Relaxed structures from a DFT study of these cases:
- H2 adsorbed on amorphous SiO2 with 4.1 OH per nm², carrying the product of O-H* + Ru(C6H6)(chd) → O-Ru(C6H6)(chd·H)*
- the reaction Ru(C6H6)(chd·H)* + H2 → RuH(C6H6)(chd·H)* + H* (with that H on an atom that held the fragment, and then RuC12H16 leaves to the gas) on amorphous SiO2 with 4.1 OH per nm², carrying the product of O-H* + Ru(C6H6)(chd) → O-Ru(C6H6)(chd·H)*
- the reaction Ru(C6H6)(chd·H)* + H2 → RuH(C6H6)* + chd·H2 on amorphous SiO2 with 4.1 OH per nm², carrying the product of O-H* + Ru(C6H6)(chd) → O-Ru(C6H6)(chd·H)*

They can include metastable forms and reference structures, such as a clean host or a free molecule. Learned potentials proposed many of the starting structures, and made any amorphous part.

A slab (12 C, 26 H, 60 O, 1 Ru and 29 Si atoms), relaxed in r2SCAN+rVV10 with the first 34 atoms held:
128
Lattice="12.0481 0 0 -0.1842 12.0409 0 0 0 30" pbc="T T F"
H 6.495 8.504 6
H 1.397 2.37 6.221
H 5.891 4.253 6.189
H 11.44 11.547 6.236
O 0.269 11.59 6.618
O 0.771 2.226 6.933
O 8.161 3.645 7.092
H 10.634 4.226 7.212
Si 6.606 3.958 7.436
Si 6.571 8.685 7.449
Si 0.771 0.764 7.654
O 7.192 10.182 7.744
H 2.94 4.14 7.884
Si 9.444 3.98 8.027
O 5.941 2.668 8.148
O 7.549 7.546 8.092
O 5.076 8.57 8.086
O 2.237 0.405 8.21
O 6.488 5.182 8.481
O 9.145 0.083 8.704
O 11.695 0.874 8.784
O 9.067 5.368 8.81
O 3.884 10.753 8.875
O 9.703 2.679 8.951
Si 7.654 6.183 8.968
Si 7.948 10.878 9
Si 3.326 0.06 9.346
Si 10.2 1.178 9.301
Si 4.285 9.267 9.312
O 8.806 9.659 9.647
O 2.968 8.441 9.835
O 6.863 11.426 10.101
O 5.329 9.28 10.562
O 2.308 11.819 10.685
Si 3.027 4.298 9.331
O 3.031 5.894 9.459
O 4.467 1.164 9.659
Si 5.365 2.509 9.661
O 4.395 3.746 9.995
O 1.823 3.596 10.159
O 7.318 6.421 10.534
Si 2.85 7.02 10.573
O 6.547 2.594 10.773
O 10.363 1.101 10.902
Si 9.19 9.473 11.221
O 1.404 6.775 11.268
O 11.745 3.287 11.538
O 10.659 10.024 11.539
O 4.13 7.032 11.586
O 9.051 3.188 11.731
Si 1.311 3.323 11.674
O 9.003 7.956 11.711
Si 7.106 11.493 11.702
Si 10.463 2.382 11.901
Si 4.965 8.402 11.913
O 7.986 0.853 12.048
Si 7.63 2.428 11.967
Si 7.661 7.075 11.968
Si 2.001 0.284 12.14
O 8.152 10.343 12.106
O 1.96 1.921 12.222
O 0.322 11.804 12.392
O 6.407 7.985 12.497
O 1.708 4.584 12.648
Si 1.174 6.132 12.749
O 5.85 11.338 12.709
O 3.983 9.264 12.859
Si 11.384 10.624 12.855
O 7.939 6.024 13.154
O 2.761 11.631 13.27
O 10.71 1.877 13.403
O 7.101 2.798 13.44
O 11.721 6.146 13.357
O 0.175 9.373 13.442
H 4.642 2.714 13.699
O 1.956 7.219 13.689
H 5.652 4.975 13.893
O 10.306 11.309 13.89
Si 3.372 10.282 13.959
Si 1.148 8.47 14.384
Si 5.954 11.31 14.36
Si 10.264 0.781 14.501
C 4.29 3.384 14.47
H 8.016 10.426 14.458
C 4.86 4.693 14.577
Si 8.282 6.374 14.729
O 9.714 7.157 14.738
O 6.226 0.773 14.892
O 8.745 1.166 14.905
Si 7.313 1.978 14.86
Si 11.209 6.564 14.874
O 2.287 9.503 14.886
O 7.144 10.314 14.855
O 4.576 10.709 14.936
H 7.103 8.264 15.148
H 2.876 1.965 15.273
C 3.305 2.955 15.363
O 7.141 7.323 15.374
O 0.167 7.733 15.443
O 8.504 5.035 15.579
C 4.45 5.579 15.576
H 4.903 6.558 15.656
O 11.233 0.838 15.798
H 7.852 4.275 15.756
O 11.248 5.291 15.868
O 7.076 3.003 16.044
H 10.351 4.929 15.992
H 11.14 1.598 16.376
C 2.951 3.808 16.439
Ru 5.09 3.637 16.589
C 3.531 5.106 16.552
H 2.25 3.47 17.191
H 3.261 5.737 17.39
H 6.913 1.14 17.483
H 8.04 3.928 17.873
H 4.243 1.463 18.136
C 5.107 2.122 18.177
C 6.443 1.453 18.415
C 5.997 4.321 18.48
C 4.899 3.439 18.676
C 7.397 3.812 18.743
H 5.828 5.378 18.667
H 6.257 0.533 18.98
H 3.93 3.785 19.019
H 8.389 1.947 19.227
C 7.377 2.358 19.222
H 7.831 4.442 19.528
H 7.026 2.354 20.26

A slab (12 C, 26 H, 60 O, 1 Ru and 29 Si atoms), relaxed in r2SCAN+rVV10 with the first 34 atoms held:
128
Lattice="12.0481 0 0 -0.1842 12.0409 0 0 0 30" pbc="T T F"
H 6.495 8.504 6
H 1.397 2.37 6.221
H 5.891 4.253 6.189
H 11.44 11.547 6.236
O 0.269 11.59 6.618
O 0.771 2.226 6.933
O 8.161 3.645 7.092
H 10.634 4.226 7.212
Si 6.606 3.958 7.436
Si 6.571 8.685 7.449
Si 0.771 0.764 7.654
O 7.192 10.182 7.744
H 2.94 4.14 7.884
Si 9.444 3.98 8.027
O 5.941 2.668 8.148
O 7.549 7.546 8.092
O 5.076 8.57 8.086
O 2.237 0.405 8.21
O 6.488 5.182 8.481
O 9.145 0.083 8.704
O 11.695 0.874 8.784
O 9.067 5.368 8.81
O 3.884 10.753 8.875
O 9.703 2.679 8.951
Si 7.654 6.183 8.968
Si 7.948 10.878 9
Si 3.326 0.06 9.346
Si 10.2 1.178 9.301
Si 4.285 9.267 9.312
O 8.806 9.659 9.647
O 2.968 8.441 9.835
O 6.863 11.426 10.101
O 5.329 9.28 10.562
O 2.308 11.819 10.685
Si 3.026 4.298 9.331
O 3.03 5.894 9.46
O 4.467 1.164 9.66
Si 5.365 2.51 9.661
O 4.395 3.747 9.994
O 1.823 3.596 10.159
O 7.318 6.421 10.534
Si 2.85 7.02 10.574
O 6.547 2.595 10.773
O 10.363 1.101 10.902
Si 9.19 9.472 11.221
O 1.405 6.775 11.269
O 11.745 3.287 11.538
O 10.66 10.022 11.538
O 4.13 7.032 11.585
O 9.051 3.188 11.732
Si 1.311 3.323 11.674
O 9.003 7.956 11.711
Si 7.106 11.493 11.702
Si 10.463 2.381 11.901
Si 4.965 8.402 11.913
O 7.985 0.854 12.048
Si 7.63 2.429 11.968
Si 7.661 7.074 11.968
Si 2.001 0.284 12.14
O 8.153 10.344 12.106
O 1.96 1.921 12.223
O 0.322 11.804 12.391
O 6.407 7.985 12.497
O 1.709 4.583 12.648
Si 1.174 6.132 12.75
O 5.851 11.336 12.709
O 3.983 9.264 12.859
Si 11.386 10.622 12.854
O 7.938 6.023 13.154
O 2.761 11.63 13.27
O 10.711 1.876 13.403
O 7.101 2.799 13.441
O 11.721 6.146 13.357
O 0.178 9.371 13.44
H 4.641 2.731 13.712
O 1.957 7.217 13.69
H 5.647 4.992 13.929
O 10.309 11.306 13.89
Si 3.372 10.282 13.959
Si 1.149 8.469 14.384
Si 5.954 11.309 14.36
Si 10.266 0.779 14.5
C 4.292 3.391 14.493
H 8.017 10.428 14.464
C 4.86 4.7 14.614
Si 8.281 6.374 14.729
O 9.714 7.157 14.737
O 6.225 0.773 14.89
O 8.746 1.16 14.902
Si 7.316 1.975 14.859
Si 11.209 6.564 14.874
O 2.287 9.502 14.886
O 7.143 10.313 14.856
O 4.575 10.709 14.936
H 7.1 8.262 15.147
H 2.886 1.959 15.287
C 3.313 2.949 15.386
O 7.139 7.321 15.374
O 0.166 7.733 15.442
O 8.505 5.035 15.58
C 4.455 5.572 15.626
H 4.906 6.551 15.715
O 11.235 0.838 15.797
H 7.856 4.273 15.757
O 11.247 5.291 15.868
O 7.086 2.998 16.046
H 10.35 4.931 15.992
H 11.151 1.606 16.366
C 2.964 3.788 16.475
Ru 5.103 3.62 16.611
C 3.541 5.086 16.601
H 2.267 3.439 17.227
H 3.275 5.705 17.449
H 6.936 1.112 17.463
H 8.06 3.903 17.877
H 4.272 1.424 18.136
C 5.134 2.084 18.179
C 6.473 1.416 18.401
C 6.02 4.282 18.504
C 4.926 3.394 18.696
H 5.85 5.336 18.706
C 7.424 3.774 18.751
H 6.292 0.49 18.959
H 3.958 3.733 19.05
H 8.425 1.905 19.201
C 7.412 2.314 19.211
H 7.863 4.395 19.54
H 7.071 2.295 20.252

A slab (6 C, 18 H, 60 O, 1 Ru and 29 Si atoms), relaxed in r2SCAN+rVV10 with the first 34 atoms held:
114
Lattice="12.0481 0 0 -0.1842 12.0409 0 0 0 30" pbc="T T F"
H 6.495 8.504 6
H 1.397 2.37 6.221
H 5.891 4.253 6.189
H 11.44 11.547 6.236
O 0.269 11.59 6.618
O 0.771 2.226 6.933
O 8.161 3.645 7.092
H 10.634 4.226 7.212
Si 6.606 3.958 7.436
Si 6.571 8.685 7.449
Si 0.771 0.764 7.654
O 7.192 10.182 7.744
H 2.94 4.14 7.884
Si 9.444 3.98 8.027
O 5.941 2.668 8.148
O 7.549 7.546 8.092
O 5.076 8.57 8.086
O 2.237 0.405 8.21
O 6.488 5.182 8.481
O 9.145 0.083 8.704
O 11.695 0.874 8.784
O 9.067 5.368 8.81
O 3.884 10.753 8.875
O 9.703 2.679 8.951
Si 7.654 6.183 8.968
Si 7.948 10.878 9
Si 3.326 0.06 9.346
Si 10.2 1.178 9.301
Si 4.285 9.267 9.312
O 8.806 9.659 9.647
O 2.968 8.441 9.835
O 6.863 11.426 10.101
O 5.329 9.28 10.562
O 2.308 11.819 10.685
Si 3.022 4.299 9.33
O 3.031 5.894 9.46
O 4.469 1.163 9.659
Si 5.364 2.51 9.662
O 4.388 3.744 9.996
O 1.813 3.601 10.154
O 7.316 6.423 10.533
Si 2.849 7.021 10.573
O 6.536 2.599 10.787
O 10.355 1.1 10.902
Si 9.189 9.471 11.22
O 1.402 6.782 11.264
O 11.735 3.285 11.537
O 10.66 10.023 11.527
O 4.129 7.032 11.586
O 9.043 3.186 11.74
Si 1.3 3.326 11.669
O 9.001 7.955 11.713
Si 7.104 11.491 11.703
Si 10.455 2.378 11.905
Si 4.966 8.402 11.913
Si 7.622 2.429 11.98
Si 7.663 7.069 11.968
Si 1.998 0.289 12.136
O 7.976 0.854 12.055
O 8.154 10.344 12.106
O 1.956 1.926 12.212
O 0.317 11.812 12.38
O 6.405 7.976 12.499
O 1.696 4.588 12.641
Si 1.165 6.138 12.744
O 5.85 11.33 12.71
Si 11.389 10.622 12.84
O 3.983 9.265 12.856
O 7.946 6.006 13.141
O 11.711 6.164 13.346
O 2.758 11.635 13.267
O 10.706 1.869 13.404
O 0.194 9.374 13.411
H 4.463 2.721 13.464
O 7.102 2.792 13.462
H 5.305 5.075 13.69
O 1.954 7.216 13.689
O 10.314 11.297 13.881
Si 3.368 10.285 13.954
C 4.153 3.324 14.306
C 4.624 4.672 14.432
Si 1.148 8.476 14.373
H 8.003 10.376 14.446
Si 5.954 11.291 14.361
Si 10.276 0.765 14.502
Si 8.293 6.334 14.72
O 9.705 7.152 14.735
O 6.231 0.754 14.9
O 8.755 1.141 14.912
Si 7.328 1.946 14.862
Si 11.209 6.578 14.87
O 2.285 9.506 14.881
O 7.133 10.285 14.853
O 4.568 10.71 14.934
H 7.065 8.168 15.194
H 3.192 1.708 15.339
C 3.44 2.762 15.35
O 7.117 7.221 15.384
O 0.154 7.76 15.429
O 8.599 4.983 15.534
C 4.171 5.514 15.492
H 4.526 6.534 15.55
O 11.251 0.817 15.791
H 7.952 4.279 15.81
O 11.294 5.311 15.865
H 10.413 4.916 15.991
O 7.091 2.957 16.075
Ru 5.271 3.868 16.26
H 11.153 1.556 16.394
C 3.167 3.552 16.515
C 3.411 4.948 16.539
H 6.062 4.836 17.264
H 2.718 3.084 17.382
H 3.147 5.532 17.409

A slab (12 H, 60 O and 29 Si atoms), relaxed in r2SCAN+rVV10 with the first 34 atoms held:
101
Lattice="12.0481 0 0 -0.1842 12.0409 0 0 0 30" pbc="T T F"
H 6.495 8.504 6
H 1.397 2.37 6.221
H 5.891 4.253 6.189
H 11.44 11.547 6.236
O 0.269 11.59 6.618
O 0.771 2.226 6.933
O 8.161 3.645 7.092
H 10.634 4.226 7.212
Si 6.606 3.958 7.436
Si 6.571 8.685 7.449
Si 0.771 0.764 7.654
O 7.192 10.182 7.744
H 2.94 4.14 7.884
Si 9.444 3.98 8.027
O 5.941 2.668 8.148
O 7.549 7.546 8.092
O 5.076 8.57 8.086
O 2.237 0.405 8.21
O 6.488 5.182 8.481
O 9.145 0.083 8.704
O 11.695 0.874 8.784
O 9.067 5.368 8.81
O 3.884 10.753 8.875
O 9.703 2.679 8.951
Si 7.654 6.183 8.968
Si 7.948 10.878 9
Si 3.326 0.06 9.346
Si 10.2 1.178 9.301
Si 4.285 9.267 9.312
O 8.806 9.659 9.647
O 2.968 8.441 9.835
O 6.863 11.426 10.101
O 5.329 9.28 10.562
O 2.308 11.819 10.685
Si 3.016 4.297 9.329
O 3.015 5.893 9.456
O 4.472 1.164 9.66
Si 5.363 2.516 9.668
O 4.387 3.75 9.988
O 1.812 3.588 10.153
O 7.314 6.423 10.531
Si 2.849 7.019 10.572
O 6.524 2.616 10.814
O 10.338 1.092 10.903
Si 9.199 9.467 11.214
O 1.407 6.781 11.274
O 11.732 3.272 11.535
O 10.681 9.995 11.502
O 4.137 7.026 11.573
Si 1.3 3.312 11.669
O 8.996 7.956 11.712
Si 7.105 11.484 11.702
O 9.039 3.18 11.761
Si 10.453 2.367 11.905
Si 4.961 8.397 11.911
Si 7.613 2.437 12.002
Si 7.653 7.076 11.964
Si 2.006 0.279 12.142
O 7.947 0.858 12.071
O 8.18 10.36 12.104
O 1.948 1.913 12.219
O 0.326 11.789 12.371
O 6.408 7.995 12.494
O 1.69 4.572 12.64
Si 1.169 6.122 12.747
O 5.858 11.3 12.715
Si 11.425 10.574 12.815
O 3.969 9.254 12.851
O 7.933 6.021 13.145
O 11.708 6.155 13.336
O 2.758 11.614 13.267
O 10.71 1.84 13.399
O 0.23 9.324 13.369
O 7.151 2.773 13.528
O 1.964 7.177 13.708
O 10.351 11.229 13.871
Si 3.356 10.265 13.958
Si 1.16 8.443 14.374
H 7.988 10.294 14.398
Si 5.952 11.232 14.361
Si 10.338 0.698 14.476
Si 8.263 6.383 14.713
O 9.697 7.156 14.728
Si 7.394 1.824 14.833
O 7.134 10.227 14.844
O 6.259 0.691 14.934
O 8.798 1.014 14.886
Si 11.197 6.57 14.854
O 2.277 9.488 14.887
O 4.565 10.674 14.938
H 7.002 8.207 15.179
O 7.109 7.271 15.395
O 0.14 7.747 15.42
O 8.526 5.034 15.56
O 11.322 0.774 15.753
H 7.85 4.385 15.818
O 11.257 5.292 15.839
H 10.371 4.924 15.995
O 7.219 2.824 16.108
H 11.486 1.629 16.156
H 6.886 2.458 16.929

A molecule (12 C, 16 H and 1 Ru atoms), relaxed in r2SCAN+rVV10:
29
pbc="F F F"
H 2.144 -1.752 0.372
Ru -0.131 0.362 -0.565
C 0.037 0.371 -2.786
C 0.552 1.59 -2.293
C -0.203 2.408 -1.421
C -1.527 2.011 -1.082
C -2.096 0.854 -1.656
C -1.287 -0.01 -2.426
H 0.643 -0.267 -3.413
H 1.579 1.855 -2.509
H 0.221 3.315 -1.013
H -2.113 2.624 -0.407
H -3.105 0.559 -1.393
H -1.689 -0.95 -2.783
C 0.938 0.08 2.406
C 1.347 -1.395 2.368
C 1.278 -2.026 0.975
C -0.025 -1.654 0.279
C -0.951 -0.813 0.967
C -0.34 0.306 1.609
H 0.753 0.357 3.451
H 1.746 0.724 2.056
H 2.344 -1.525 2.796
H 0.651 -1.944 3.011
H 1.314 -3.116 1.09
H -0.446 -2.426 -0.361
H -2.026 -0.919 0.866
H -1.008 1.065 2.01
H 1.399 0.32 -0.146
